Relaxed structures: Fm-3m Pt(100) on Pm-3m TmMg(100)

9 cells of Pt(100) on 5 of TmMg(100), with [01-1] along [012]; the film is strained by +0.1% and +0.1% in the plane and +0.0% along its normal. The learned potential PET-MAD placed the film on the substrate, for up to three pairs of terminations. DFT then relaxed up to 6 Å on each side of the interface, with the rest of the substrate held and the rest of the film rigid, and the same atoms of each slab alone.

The interface (Mg20Pt54Tm20), relaxed in r2SCAN+rVV10:
94
Lattice="3.7361 7.4722 0 -7.4722 3.7361 0 0 0 40.32" pbc="T T F"
Mg -1.868 1.868 7.333
Mg -5.604 5.604 7.333
Mg -1.868 5.604 7.333
Mg 1.868 5.604 7.333
Mg -1.868 9.341 7.333
Tm -0.002 0 9.329
Tm -3.738 3.736 9.329
Tm -0.002 3.737 9.329
Tm -3.738 7.473 9.329
Tm -0.002 7.473 9.329
Mg -1.867 1.868 11.277
Mg -5.603 5.604 11.277
Mg -1.867 5.604 11.277
Mg 1.87 5.604 11.277
Mg -1.867 9.34 11.277
Tm 0 0 13.187
Tm -3.736 3.736 13.187
Tm 0 3.736 13.187
Tm -3.736 7.472 13.187
Tm 0 7.472 13.187
Mg -1.868 1.868 15.056
Mg -5.604 5.604 15.056
Mg -1.868 5.604 15.056
Mg 1.868 5.604 15.056
Mg -1.868 9.34 15.056
Tm -3.734 3.73 16.768
Tm -0.004 3.705 16.877
Tm -3.687 7.501 16.895
Tm -0.011 7.451 16.912
Tm 3.689 7.49 16.927
Mg -5.521 5.558 18.674
Mg -1.94 5.491 18.765
Mg 1.857 5.539 18.767
Mg -1.76 9.445 18.781
Mg -2.003 1.982 18.86
Tm 0.504 3.34 21.092
Tm -3.884 3.981 21.052
Tm -0.227 6.909 21.098
Tm 3.308 7.622 21.073
Tm -3.414 7.856 21.062
Pt -2.478 5.931 22.722
Pt -1.263 2.332 22.828
Pt -6.078 4.78 22.818
Pt -1.202 8.618 22.877
Pt 0.014 4.911 23.113
Pt -4.986 7.227 23.068
Pt 1.393 7.329 23.116
Pt -3.65 9.73 23.099
Pt -3.665 3.506 23.484
Pt -0.501 0.481 25.08
Pt 0.638 2.899 25.056
Pt -1.749 4.225 25.139
Pt 1.931 5.411 25.079
Pt -4.33 5.467 25.137
Pt -0.613 6.726 25.075
Pt -3.031 7.853 25.054
Pt -2.996 1.608 25.167
Pt -5.606 2.886 25.16
Pt -1.172 2.315 27.089
Pt -3.669 3.546 27.061
Pt -6.16 4.795 27.088
Pt 0.072 4.816 27.056
Pt -2.436 6.045 27.086
Pt -4.937 7.295 27.052
Pt 1.328 7.27 27.071
Pt -1.184 8.529 27.09
Pt -3.688 9.76 27.064
Pt -0.558 0.437 29.006
Pt -3.049 1.683 29.006
Pt -5.54 2.928 29.006
Pt 0.687 2.928 29.006
Pt -1.804 4.173 29.006
Pt -4.295 5.419 29.006
Pt 1.932 5.419 29.006
Pt -0.558 6.664 29.006
Pt -3.049 7.91 29.006
Pt -1.18 2.306 30.964
Pt -3.671 3.551 30.964
Pt -6.162 4.796 30.964
Pt 0.065 4.796 30.964
Pt -2.425 6.042 30.964
Pt -4.916 7.287 30.964
Pt 1.311 7.287 30.964
Pt -1.18 8.532 30.964
Pt -3.671 9.778 30.964
Pt -0.557 0.439 32.874
Pt -3.048 1.685 32.874
Pt -5.538 2.93 32.874
Pt 0.688 2.93 32.874
Pt -1.802 4.175 32.874
Pt -4.293 5.421 32.874
Pt 1.934 5.421 32.874
Pt -0.557 6.666 32.874
Pt -3.048 7.911 32.874

The strained slab of Fm-3m Pt(100) alone (Pt54), relaxed in r2SCAN+rVV10:
54
Lattice="3.7361 7.4722 0 -7.4722 3.7361 0 0 0 23.04" pbc="T T F"
Pt -1.187 2.292 6.684
Pt -3.678 3.537 6.684
Pt -6.169 4.783 6.685
Pt 0.058 4.783 6.685
Pt -2.432 6.028 6.685
Pt -4.923 7.274 6.685
Pt 1.304 7.274 6.685
Pt -1.187 8.519 6.685
Pt -3.678 9.764 6.685
Pt -0.564 0.424 8.609
Pt -3.055 1.669 8.609
Pt -5.546 2.915 8.609
Pt 0.681 2.915 8.609
Pt -1.81 4.16 8.608
Pt -4.3 5.405 8.609
Pt 1.927 5.406 8.609
Pt -0.564 6.651 8.609
Pt -3.055 7.896 8.609
Pt -1.188 2.291 10.555
Pt -3.678 3.537 10.555
Pt -6.169 4.782 10.555
Pt 0.058 4.782 10.555
Pt -2.433 6.027 10.555
Pt -4.924 7.273 10.555
Pt 1.303 7.273 10.555
Pt -1.188 8.518 10.555
Pt -3.678 9.764 10.555
Pt -0.565 0.423 12.497
Pt -3.056 1.668 12.497
Pt -5.547 2.914 12.497
Pt 0.68 2.914 12.497
Pt -1.811 4.159 12.497
Pt -4.301 5.404 12.497
Pt 1.926 5.404 12.497
Pt -0.565 6.65 12.497
Pt -3.056 7.895 12.497
Pt -1.187 2.291 14.455
Pt -3.678 3.537 14.455
Pt -6.168 4.782 14.455
Pt 0.059 4.782 14.455
Pt -2.432 6.027 14.455
Pt -4.923 7.273 14.455
Pt 1.304 7.273 14.455
Pt -1.187 8.518 14.455
Pt -3.678 9.763 14.455
Pt -0.564 0.425 16.365
Pt -3.054 1.67 16.365
Pt -5.545 2.915 16.365
Pt 0.682 2.915 16.365
Pt -1.809 4.161 16.365
Pt -4.3 5.406 16.365
Pt 1.927 5.406 16.365
Pt -0.564 6.652 16.365
Pt -3.054 7.897 16.365

The interface (Mg20Pt54Tm20), relaxed in r2SCAN+rVV10:
94
Lattice="3.7361 7.4722 0 -7.4722 3.7361 0 0 0 38.4" pbc="T T F"
Tm -0.003 0.002 6.994
Tm -3.739 3.739 6.994
Tm -0.003 3.739 6.994
Tm -3.739 7.475 6.994
Tm -0.003 7.475 6.994
Mg -1.869 1.871 8.874
Mg -5.605 5.608 8.874
Mg -1.869 5.608 8.874
Mg 1.867 5.608 8.874
Mg -1.869 9.344 8.874
Tm -3.742 3.738 10.808
Tm -0.006 3.738 10.808
Tm -3.742 7.474 10.808
Tm -0.006 7.474 10.808
Tm 3.73 7.474 10.808
Mg -1.868 1.868 12.75
Mg -5.604 5.604 12.75
Mg -1.868 5.604 12.75
Mg 1.868 5.604 12.75
Mg -1.868 9.34 12.75
Tm 0 0 14.618
Tm -3.736 3.736 14.618
Tm 0 3.736 14.618
Tm -3.736 7.472 14.618
Tm 0 7.472 14.618
Mg -1.727 1.743 16.635
Mg -5.744 5.739 16.634
Mg -1.736 5.739 16.634
Mg -1.996 9.195 16.634
Mg 1.857 5.601 16.841
Tm -3.743 3.738 17.57
Tm -3.413 7.829 19.149
Tm -0.38 0.336 19.179
Tm 0.366 3.372 19.179
Tm -0.377 7.085 19.206
Mg -2.769 2.05 19.834
Mg -5.416 2.741 19.834
Mg -2.074 4.692 19.846
Mg -4.719 5.392 19.846
Mg 1.855 5.594 20.023
Pt -1.038 2.68 21.492
Pt -6.454 4.759 21.494
Pt -0.146 5.238 21.474
Pt -2.702 6.445 21.477
Pt -5.263 7.324 21.467
Pt 1.512 7.597 21.469
Pt -1.044 8.502 21.509
Pt -3.608 9.672 21.462
Pt -3.746 3.722 21.62
Pt 1.862 5.591 23.52
Pt -0.628 0.608 23.641
Pt -3.094 1.845 23.585
Pt -5.625 3.077 23.582
Pt 0.611 3.101 23.638
Pt -1.866 4.373 23.579
Pt -4.39 5.605 23.576
Pt -0.629 6.838 23.641
Pt -3.122 8.078 23.638
Pt -3.744 3.724 25.545
Pt -1.266 2.489 25.572
Pt -6.222 4.959 25.572
Pt 0 4.974 25.559
Pt -2.509 6.201 25.571
Pt -4.996 7.466 25.558
Pt 1.245 7.45 25.561
Pt -1.243 8.717 25.572
Pt -3.752 9.942 25.559
Pt -0.63 0.609 27.499
Pt -3.121 1.855 27.499
Pt -5.612 3.1 27.499
Pt 0.615 3.1 27.499
Pt -1.876 4.346 27.499
Pt -4.366 5.591 27.499
Pt 1.86 5.591 27.499
Pt -0.63 6.836 27.499
Pt -3.121 8.082 27.499
Pt -1.252 2.478 29.457
Pt -3.743 3.723 29.457
Pt -6.233 4.968 29.457
Pt -0.007 4.968 29.457
Pt -2.497 6.214 29.457
Pt -4.988 7.459 29.457
Pt 1.239 7.459 29.457
Pt -1.252 8.705 29.457
Pt -3.743 9.95 29.457
Pt -0.629 0.611 31.368
Pt -3.12 1.857 31.368
Pt -5.61 3.102 31.368
Pt 0.617 3.102 31.368
Pt -1.874 4.347 31.368
Pt -4.365 5.593 31.368
Pt 1.862 5.593 31.368
Pt -0.629 6.838 31.368
Pt -3.12 8.084 31.368
